Sc3Sn5 (P-62m)

Sc3Sn5 was derived from Sc3Si5 (P-62m; itself a constructed crystal) by replacing Si by Sn.

r2SCAN: meta-GGA DFT (VASP), gave the structure
PBEsol: plane-wave DFT (VASP), relaxed for itself
PET-OMAD-S: machine-learned potential, relaxed for itself

Computing times, on virtual CPUs of a shared Intel Xeon server
Method | k-points | One run
r2SCAN (VASP) | 7×7×10 | not given
r2SCAN (GPAW) | 7×7×10 | 7.3 min on 8 CPUs
PBEsol (VASP) | 7×7×10 | not given
OFR2 (VASP) | 7×7×10 | not given
MS2 (VASP) | 7×7×10 | not given
PET-OMAD-S | n/a | under 1 s on 1 CPU
One run is the wall time to compute the 8-atom cell from scratch, at fixed geometry with those k-points, plus any analysis of its bands, orbitals and charges, which differs between methods.

The cell's proportions changed by 50% as it relaxed. A machine-learned potential finds that this structure, once disturbed, distorts and gains at least 41 meV per atom. The density of states is a broadened average over interpolated bands, and can be 20% or more from the value at the Fermi level itself.

Property | r2SCAN | PBEsol | PET-OMAD-S
Formation energy (eV/atom) | −0.387 | −0.466 | −0.474
Volume per atom (Å³) | 24.25 | 23.46 | 23.20
Density of states within 0.4 eV of E_F (states/eV per atom) | 0.71 | 0.77 | n/a

It has no band gap in r2SCAN, and the states at the Fermi level are mainly Sc d and Sn p.

At 0 K, PET-OMAD-S finds it unstable against strain.

data_Sc3Sn5
_symmetry_space_group_name_H-M 'P-62m'
_symmetry_Int_Tables_number 189
_cell_length_a 8.217
_cell_length_b 8.217
_cell_length_c 3.317
_cell_angle_alpha 90
_cell_angle_beta 90
_cell_angle_gamma 120
loop_
_atom_site_label
_atom_site_fract_x
_atom_site_fract_y
_atom_site_fract_z
Sn1 0.3333 0.6667 0.5
Sn2 0 0.769 0.5
Sc1 0 0.3769 0